Relaxed surfaces of NbZr2 (P-3m1)

Miller indices refer to the conventional cell with roughly a = 4.9 Å, c = 3.0 Å. A slab's termination, or an adsorbate's site, needn't be the most stable one. Unless it was free, the lattice is the bulk crystal's, which may come from another functional.

A (01-11) slab (6 Nb and 12 Zr atoms), relaxed in r2SCAN with the first 6 atoms held:
18
Lattice="4.8779 0 0 -2.4389 5.2262 0 0 0 27.6834" pbc="T T F"
Zr 0 0.049 12.474
Nb 0 3.623 12.598
Zr 2.439 1.971 12.722
Zr 0 1.86 14.961
Nb 2.439 0.209 15.085
Zr 2.439 3.783 15.209
Zr 2.439 1.639 7.461
Zr 0 3.618 7.714
Nb 0 0.301 7.986
Zr 2.439 3.496 9.97
Zr 2.439 0.149 10.13
Nb 0 1.934 10.082
Nb 2.439 1.898 17.601
Zr 0 3.683 17.553
Zr 0 0.336 17.713
Nb 2.439 3.53 19.698
Zr 2.439 0.214 19.969
Zr 0 2.193 20.222

A (0001) slab (5 Nb and 10 Zr atoms), relaxed in r2SCAN:
15
Lattice="4.8779 0 0 -2.4389 4.2244 0 0 0 29.0527" pbc="T T F"
Zr 2.439 1.408 7.524
Nb 0 0 8.823
Zr 0 2.816 9.05
Zr 2.439 1.408 10.504
Nb 0 0 11.618
Zr 0 2.816 12.328
Zr 2.439 1.408 13.639
Nb 0 0 14.526
Zr 0 2.816 15.413
Zr 2.439 1.408 16.725
Nb 0 0 17.434
Zr 0 2.816 18.549
Zr 2.439 1.408 20.002
Nb 0 0 20.229
Zr 0 2.816 21.529

A (01-12) slab (10 Nb and 20 Zr atoms), relaxed in r2SCAN:
30
Lattice="4.8779 0 0 0 8.9916 0 0 0 28.6861" pbc="T T F"
Zr 2.439 8.414 7.625
Zr 2.439 2.618 8.078
Nb 0 1.299 8.265
Zr 0 4.542 8.81
Zr 0 7.742 9.52
Nb 2.439 6.303 9.73
Zr 2.439 0.539 10.347
Nb 0 2.244 10.725
Zr 2.439 3.747 10.999
Zr 0 5.527 11.724
Nb 2.439 7.256 12.343
Zr 0 8.775 12.585
Zr 2.439 1.532 13.287
Nb 0 3.198 13.612
Zr 2.439 4.818 13.939
Zr 0 6.522 14.747
Nb 2.439 8.141 15.075
Zr 0 0.817 15.399
Zr 2.439 2.565 16.101
Nb 0 4.084 16.343
Zr 2.439 5.813 16.962
Zr 0 7.593 17.687
Nb 2.439 0.104 17.961
Zr 0 1.81 18.339
Nb 0 5.037 18.956
Zr 2.439 3.598 19.166
Zr 2.439 6.798 19.876
Nb 2.439 1.049 20.421
Zr 0 8.722 20.608
Zr 0 2.926 21.061

A (10-11) slab (12 Nb and 24 Zr atoms), relaxed in r2SCAN with the first 14 atoms held:
36
Lattice="5.7673 0 0 1.6416 8.8405 0 0 0 29.9228" pbc="T T F"
Nb 3.283 1.532 12.474
Nb 1.22 5.952 12.474
Zr 0.755 0.352 13.427
Zr 4.459 4.773 13.427
Zr 1.686 3.478 14.009
Zr 5.39 7.898 14.009
Nb 4.925 2.298 14.961
Nb 2.862 6.719 14.961
Zr 2.397 1.118 15.914
Zr 6.101 5.539 15.914
Zr 3.328 4.244 16.496
Zr 7.032 8.665 16.496
Nb 0.799 3.064 17.449
Nb 4.504 7.485 17.449
Nb 0.333 0.164 8.075
Zr 5.022 7.75 8.405
Zr 1.095 3.142 8.511
Zr 2.178 6.426 8.927
Zr 4.142 1.954 9.008
Nb 5.625 5.313 10.095
Nb 1.751 0.809 10.162
Zr 2.752 4.027 10.84
Zr 6.502 8.391 10.887
Zr 5.786 2.791 11.537
Zr 3.82 7.075 11.524
Zr 3.967 1.942 18.399
Zr 2.001 6.226 18.386
Zr 1.285 0.626 19.035
Zr 5.035 4.99 19.083
Nb 2.162 3.703 19.827
Nb 6.036 8.208 19.761
Zr 3.645 7.063 20.915
Zr 5.608 2.591 20.996
Zr 6.692 5.875 21.412
Zr 2.765 1.267 21.517
Nb 0.045 0.013 21.848

A (11-20) slab (6 Nb and 12 Zr atoms), relaxed in r2SCAN:
18
Lattice="3.077 0 0 0 8.4487 0 0 0 27.1947" pbc="T T F"
Zr 2.215 2.708 7.533
Zr 0.862 5.741 7.533
Nb 0 0 7.719
Nb 0 4.224 9.745
Zr 0.914 1.432 9.948
Zr 2.163 7.017 9.948
Zr 2.217 2.817 12.359
Zr 0.86 5.631 12.359
Nb 0 0 12.48
Nb 0 4.224 14.715
Zr 0.86 1.407 14.836
Zr 2.217 7.042 14.836
Zr 2.163 2.793 17.247
Zr 0.914 5.656 17.247
Nb 0 0 17.45
Nb 0 4.224 19.476
Zr 0.862 1.517 19.661
Zr 2.215 6.932 19.661

A (20-21) slab (9 Nb and 18 Zr atoms), relaxed in r2SCAN:
27
Lattice="4.8779 0 0 2.4389 7.4643 0 0 0 29.1045" pbc="T T F"
Zr 2.439 4.963 7.622
Zr 4.878 7.426 7.551
Nb 4.878 2.779 7.964
Zr 2.439 2.404 9.243
Zr 4.878 0.112 9.326
Nb 4.878 5.116 9.278
Nb 4.878 7.41 10.87
Zr 2.439 4.988 10.999
Zr 4.878 2.665 11.116
Zr 4.878 0.046 12.68
Nb 2.439 2.876 12.93
Zr 4.878 5.202 12.867
Zr 4.878 2.563 14.486
Zr 2.439 0.412 14.619
Nb 2.439 5.22 14.552
Nb 4.878 0.099 16.174
Zr 4.878 5.237 16.237
Zr 2.439 2.929 16.424
Zr 2.439 0.31 17.988
Zr 2.439 5.451 18.106
Nb 4.878 3.029 18.234
Zr 2.439 2.863 19.778
Nb 4.878 5.323 19.827
Zr 4.878 0.571 19.861
Nb 2.439 0.195 21.14
Zr 2.439 5.476 21.482
Zr 4.878 3.013 21.553
